Relaxed surfaces of Mg3CdTe4 (P-43m)

Miller indices refer to the conventional cell with roughly a = 6.5 Å. A slab's termination, or an adsorbate's site, needn't be the most stable one. Unless it was free, the lattice is the bulk crystal's, which may come from another functional.

A (100) slab with H added as an adsorbate (2 Cd, 1 H, 6 Mg and 8 Te atoms, net moment 0.8 μB), relaxed in r2SCAN+rVV10 with the first 9 atoms held:
17
Lattice="6.4582 0 0 0 6.4582 0 0 0 27.2963" pbc="T T F"
Te 4.927 1.794 7.534
Te 1.531 4.664 7.534
Mg 3.229 0 8.542
Cd 0 0 9.013
Mg 3.229 3.229 9.154
Te 1.735 1.504 10.828
Te 4.723 4.954 10.828
Mg 0 3.229 12.158
Mg 3.229 0 12.639
Te 4.994 1.665 13.922
Te 1.507 4.76 13.991
Mg 3.25 3.182 15.52
Cd 0.001 6.379 15.814
H 5.415 0.941 17.126
Te 2.136 1.33 17.247
Mg 6.282 2.647 17.338
Te 4.64 4.741 17.375

A (100) slab with H added as an adsorbate (2 Cd, 1 H, 6 Mg and 8 Te atoms, net moment 0.3 μB), relaxed in r2SCAN+rVV10 with the first 9 atoms held:
17
Lattice="6.4582 0 0 0 6.4582 0 0 0 27.2963" pbc="T T F"
Te 4.927 1.794 7.534
Te 1.531 4.664 7.534
Mg 3.229 0 8.542
Cd 0 0 9.013
Mg 3.229 3.229 9.154
Te 1.735 1.504 10.828
Te 4.723 4.954 10.828
Mg 0 3.229 12.158
Mg 3.229 0 12.639
Te 5.002 1.695 13.991
Te 1.463 4.757 13.982
Mg 3.219 3.216 15.529
Cd 0.018 0.004 16.051
Mg 6.457 3.247 16.181
Te 1.864 1.716 17.404
Te 4.561 4.755 17.39
H 3.243 3.284 17.732

A (100) slab with H added as an adsorbate (2 Cd, 1 H, 6 Mg and 8 Te atoms, net moment 0.1 μB), relaxed in r2SCAN+rVV10 with the first 9 atoms held:
17
Lattice="6.4582 0 0 0 6.4582 0 0 0 27.2963" pbc="T T F"
Te 4.927 1.794 7.534
Te 1.531 4.664 7.534
Mg 3.229 0 8.542
Cd 0 0 9.013
Mg 3.229 3.229 9.154
Te 1.735 1.504 10.828
Te 4.723 4.954 10.828
Mg 0 3.229 12.158
Mg 3.229 0 12.639
Te 4.984 1.683 13.98
Te 1.447 4.796 14.024
Mg 3.249 3.275 15.537
Mg 6.431 3.289 15.919
H 1.533 0.315 15.981
Cd 4.888 0.828 17.154
Te 1.703 1.458 17.198
Te 4.673 4.47 17.579

A (100) slab with H added as an adsorbate (2 Cd, 1 H, 6 Mg and 8 Te atoms, net moment 0.3 μB), relaxed in r2SCAN+rVV10 with the first 9 atoms held:
17
Lattice="6.4582 0 0 0 6.4582 0 0 0 27.2963" pbc="T T F"
Te 4.927 1.794 7.534
Te 1.531 4.664 7.534
Mg 3.229 0 8.542
Cd 0 0 9.013
Mg 3.229 3.229 9.154
Te 1.735 1.504 10.828
Te 4.723 4.954 10.828
Mg 0 3.229 12.158
Mg 3.229 0 12.639
Te 4.968 1.704 13.962
Te 1.373 4.879 13.972
Mg 3.283 3.394 15.356
Cd 6.457 0.435 15.943
Mg 0.37 4.112 16.974
Te 4.331 5.057 17.241
H 0.866 5.97 17.254
Te 2.006 2.037 17.4

A (100) slab (2 Cd, 6 Mg and 8 Te atoms), relaxed in r2SCAN+rVV10 with the first 9 atoms held:
16
Lattice="6.4582 0 0 0 6.4582 0 0 0 27.2963" pbc="T T F"
Te 4.927 1.794 7.534
Te 1.531 4.664 7.534
Mg 3.229 0 8.542
Cd 0 0 9.013
Mg 3.229 3.229 9.154
Te 1.735 1.504 10.828
Te 4.723 4.954 10.828
Mg 0 3.229 12.158
Mg 3.229 0 12.639
Te 4.961 1.725 13.974
Te 1.512 4.713 13.962
Mg 3.23 3.223 15.648
Cd 0.017 6.427 15.784
Mg 6.445 3.197 16.253
Te 1.794 1.516 17.261
Te 4.669 4.914 17.267

A (100) slab (2 Cd, 6 Mg and 8 Te atoms), relaxed in r2SCAN+rVV10 with the first 6 atoms held:
16
Lattice="6.4582 0 0 0 6.4582 0 0 0 27.2963" pbc="T T F"
Te 4.824 1.634 12.014
Te 1.634 4.824 12.014
Cd 0 0 13.648
Mg 3.229 3.229 13.648
Te 1.634 1.634 15.282
Te 4.824 4.824 15.282
Te 1.47 1.47 8.815
Te 4.988 4.988 8.815
Mg 3.229 3.229 9.673
Mg 3.229 0 10.339
Mg 0 3.229 10.339
Mg 3.229 0 16.896
Mg 0 3.229 16.896
Te 4.602 1.856 18.529
Te 1.856 4.602 18.529
Cd 0 0 18.623

A (110) slab (5 Cd, 15 Mg and 20 Te atoms), relaxed in r2SCAN+rVV10 with the first 16 atoms held:
40
Lattice="6.4582 0 0 0 9.1332 0 0 0 34.9572" pbc="T T F"
Mg 0 0 14.067
Te 4.824 2.256 14.067
Cd 0 4.567 14.067
Te 4.824 6.877 14.067
Te 1.634 0 16.323
Mg 3.229 2.283 16.351
Te 1.634 4.567 16.378
Mg 3.229 6.85 16.351
Cd 0 0 18.634
Te 4.824 2.311 18.634
Mg 0 4.567 18.634
Te 4.824 6.822 18.634
Te 1.634 0 20.945
Mg 3.229 2.283 20.917
Te 1.634 4.567 20.89
Mg 3.229 6.85 20.917
Te 1.467 0 6.967
Te 1.436 4.567 7.044
Mg 2.741 2.282 7.733
Mg 2.741 6.852 7.733
Cd 0.033 0 9.374
Mg 6.443 4.567 9.394
Te 4.814 2.297 9.533
Te 4.814 6.837 9.533
Te 1.591 4.567 11.719
Te 1.597 0 11.776
Mg 3.205 2.285 11.813
Mg 3.205 6.848 11.813
Mg 6.434 0 23.169
Te 4.788 2.258 23.237
Cd 6.434 4.567 23.167
Te 4.788 6.875 23.237
Te 1.632 0 25.413
Te 1.628 4.567 25.477
Mg 3.233 2.284 25.596
Mg 3.233 6.849 25.596
Cd 5.953 0 27.191
Mg 5.987 4.567 27.234
Te 4.656 2.305 27.964
Te 4.656 6.828 27.964

A (100) slab with CO added as an adsorbate (1 C, 2 Cd, 6 Mg, 1 O and 8 Te atoms), relaxed in r2SCAN+rVV10 with the first 9 atoms held:
18
Lattice="6.4582 0 0 0 6.4582 0 0 0 27.2963" pbc="T T F"
Te 4.927 1.794 7.534
Te 1.531 4.664 7.534
Mg 3.229 0 8.542
Cd 0 0 9.013
Mg 3.229 3.229 9.154
Te 1.735 1.504 10.828
Te 4.723 4.954 10.828
Mg 0 3.229 12.158
Mg 3.229 0 12.639
Te 4.953 1.738 13.97
Te 1.501 4.724 13.971
Mg 3.224 3.229 15.636
Cd 6.454 6.456 15.774
Mg 6.448 3.22 16.308
Te 1.804 1.516 17.256
Te 4.649 4.939 17.257
O 5.024 1.718 19.604
C 4.414 1.024 20.251
